Relaxed structures from a DFT study of B2H6 adsorbed on Ir(111), with a quarter layer of O in fcc hollows (2×2)

They can include metastable forms and reference structures, such as a clean host or a free molecule. Learned potentials proposed many of the starting structures, and made any amorphous part.

A slab (B2H6Ir64O4), relaxed in rev-vdW-DF2 with the first 32 atoms held:
76
Lattice="10.9141 0 0 -5.4571 9.4519 0 0 0 29.1885" pbc="T T F"
Ir 0 1.575 5.033
Ir 2.729 1.575 5.033
Ir 5.457 1.575 5.033
Ir 8.186 1.575 5.033
Ir -1.364 3.938 5.033
Ir 1.364 3.938 5.033
Ir 4.092 3.938 5.033
Ir 6.821 3.938 5.033
Ir -2.729 6.302 5.033
Ir 0 6.302 5.033
Ir 2.729 6.302 5.033
Ir 5.457 6.302 5.033
Ir -4.092 8.664 5.033
Ir -1.364 8.664 5.033
Ir 1.364 8.664 5.033
Ir 4.092 8.664 5.033
Ir 1.364 0.788 7.26
Ir 4.092 0.788 7.26
Ir 6.821 0.788 7.26
Ir 9.55 0.788 7.26
Ir 0 3.15 7.26
Ir 2.729 3.15 7.26
Ir 5.457 3.15 7.26
Ir 8.186 3.15 7.26
Ir -1.364 5.514 7.26
Ir 1.364 5.514 7.26
Ir 4.092 5.514 7.26
Ir 6.821 5.514 7.26
Ir -2.729 7.877 7.26
Ir 0 7.877 7.26
Ir 2.729 7.877 7.26
Ir 5.457 7.877 7.26
Ir 0.008 0.008 9.441
Ir 2.733 0.003 9.448
Ir 8.187 0.002 9.442
Ir 4.091 2.367 9.448
Ir -2.714 4.725 9.45
Ir 5.457 4.719 9.449
Ir -4.076 7.088 9.443
Ir 0.005 9.449 9.44
Ir 1.367 2.349 9.472
Ir -1.354 2.37 9.451
Ir 6.828 2.366 9.466
Ir 0.005 4.713 9.49
Ir 2.718 4.718 9.451
Ir -1.353 7.079 9.503
Ir 1.348 7.078 9.467
Ir 4.104 7.094 9.463
Ir 4.08 3.976 11.63
Ir 2.775 6.333 11.614
Ir -4.094 8.668 11.637
Ir 1.371 8.652 11.627
Ir 0.007 1.569 11.672
Ir 2.682 1.587 11.738
Ir 5.503 1.601 11.706
Ir 8.126 1.598 11.708
Ir -1.383 3.94 11.681
Ir 6.8 3.889 11.699
Ir -2.715 6.345 11.694
Ir 0.009 6.318 11.681
Ir 5.425 6.339 11.704
Ir 4.108 8.63 11.7
Ir -1.373 8.654 11.688
Ir 1.367 3.983 11.807
H 2.081 2.84 12.918
O 4.141 0.784 12.973
O 9.514 0.785 12.967
O 6.81 5.508 12.955
H -1.545 3.929 13.274
B 0.963 4.914 13.74
O 0.287 6.086 13.681
H 2.127 4.977 14.516
H 0.401 3.964 14.602
H 2.077 3.149 15.273
B 1.47 4.18 15.286
H 1.172 4.774 16.281

A slab (B2H6Ir64O4), relaxed in vdW-DF2 with the first 32 atoms held:
76
Lattice="11.2731 0 0 -5.6365 9.7628 0 0 0 30.1484" pbc="T T F"
Ir 0 1.627 5.198
Ir 2.818 1.627 5.198
Ir 5.637 1.627 5.198
Ir 8.455 1.627 5.198
Ir -1.409 4.068 5.198
Ir 1.409 4.068 5.198
Ir 4.227 4.068 5.198
Ir 7.045 4.068 5.198
Ir -2.818 6.509 5.198
Ir 0 6.509 5.198
Ir 2.818 6.509 5.198
Ir 5.637 6.509 5.198
Ir -4.227 8.949 5.198
Ir -1.409 8.949 5.198
Ir 1.409 8.949 5.198
Ir 4.227 8.949 5.198
Ir 1.409 0.814 7.499
Ir 4.227 0.814 7.499
Ir 7.045 0.814 7.499
Ir 9.864 0.814 7.499
Ir 0 3.254 7.499
Ir 2.818 3.254 7.499
Ir 5.637 3.254 7.499
Ir 8.455 3.254 7.499
Ir -1.409 5.695 7.499
Ir 1.409 5.695 7.499
Ir 4.227 5.695 7.499
Ir 7.045 5.695 7.499
Ir -2.818 8.136 7.499
Ir 0 8.136 7.499
Ir 2.818 8.136 7.499
Ir 5.637 8.136 7.499
Ir 0.012 0.012 9.741
Ir 8.455 0.004 9.741
Ir 4.222 2.445 9.749
Ir 2.806 4.867 9.747
Ir -4.205 7.321 9.748
Ir 0.004 9.759 9.739
Ir 2.825 0.01 9.76
Ir 1.405 2.432 9.776
Ir 7.049 2.446 9.772
Ir -1.398 2.451 9.754
Ir -2.801 4.88 9.754
Ir 0.007 4.863 9.798
Ir 5.637 4.876 9.75
Ir -1.396 7.311 9.81
Ir 1.387 7.307 9.767
Ir 4.241 7.333 9.766
Ir 4.207 4.116 11.996
Ir 2.865 6.543 11.984
Ir 1.417 8.933 11.996
Ir -4.231 8.955 12.011
Ir 0.026 1.643 12.064
Ir 5.707 1.673 12.11
Ir 8.34 1.673 12.118
Ir 7.014 3.961 12.107
Ir -1.432 4.066 12.071
Ir 0 6.528 12.074
Ir -2.745 6.594 12.101
Ir 5.536 6.586 12.115
Ir -1.418 8.892 12.094
Ir 4.234 8.876 12.104
Ir 2.686 1.677 12.163
Ir 1.408 4.135 12.285
O 7.033 5.695 13.242
O 4.258 0.822 13.29
O 9.806 0.819 13.302
H 2.183 2.983 13.367
H -1.585 4.053 13.674
O 0.306 6.268 14.129
B 0.98 5.104 14.241
H 2.122 5.172 15.032
H 0.421 4.174 15.11
H 2.074 3.367 15.832
B 1.472 4.388 15.816
H 1.165 4.99 16.788

A slab (Ir64O4), relaxed in rev-vdW-DF2 with the first 32 atoms held:
68
Lattice="10.9141 0 0 -5.4571 9.4519 0 0 0 29.1885" pbc="T T F"
Ir 0 1.575 5.033
Ir 2.729 1.575 5.033
Ir 5.457 1.575 5.033
Ir 8.186 1.575 5.033
Ir -1.364 3.938 5.033
Ir 1.364 3.938 5.033
Ir 4.092 3.938 5.033
Ir 6.821 3.938 5.033
Ir -2.729 6.302 5.033
Ir 0 6.302 5.033
Ir 2.729 6.302 5.033
Ir 5.457 6.302 5.033
Ir -4.092 8.664 5.033
Ir -1.364 8.664 5.033
Ir 1.364 8.664 5.033
Ir 4.092 8.664 5.033
Ir 1.364 0.788 7.26
Ir 4.092 0.788 7.26
Ir 6.821 0.788 7.26
Ir 9.55 0.788 7.26
Ir 0 3.15 7.26
Ir 2.729 3.15 7.26
Ir 5.457 3.15 7.26
Ir 8.186 3.15 7.26
Ir -1.364 5.514 7.26
Ir 1.364 5.514 7.26
Ir 4.092 5.514 7.26
Ir 6.821 5.514 7.26
Ir -2.729 7.877 7.26
Ir 0 7.877 7.26
Ir 2.729 7.877 7.26
Ir 5.457 7.877 7.26
Ir -1.361 2.364 9.446
Ir 4.096 2.364 9.445
Ir -2.722 4.722 9.441
Ir 0.001 4.723 9.445
Ir 2.735 4.722 9.442
Ir 5.458 4.723 9.445
Ir -4.09 7.09 9.445
Ir 1.368 7.09 9.445
Ir -5.451 9.448 9.442
Ir -2.728 9.449 9.445
Ir 0.006 9.448 9.442
Ir 2.729 9.449 9.446
Ir 1.367 2.361 9.463
Ir 6.824 2.361 9.463
Ir -1.361 7.087 9.463
Ir 4.096 7.087 9.463
Ir -1.363 3.938 11.635
Ir 4.094 3.938 11.635
Ir -4.092 8.663 11.635
Ir 1.365 8.663 11.635
Ir 0.055 1.608 11.706
Ir 2.669 1.61 11.708
Ir 5.512 1.607 11.705
Ir 8.127 1.609 11.708
Ir 1.364 3.874 11.706
Ir 6.821 3.875 11.706
Ir -2.674 6.333 11.705
Ir -0.058 6.335 11.708
Ir 2.783 6.333 11.706
Ir 5.399 6.335 11.708
Ir -1.365 8.6 11.706
Ir 4.092 8.6 11.706
O 4.092 0.788 12.921
O 9.55 0.788 12.922
O 1.364 5.513 12.922
O 6.821 5.514 12.922
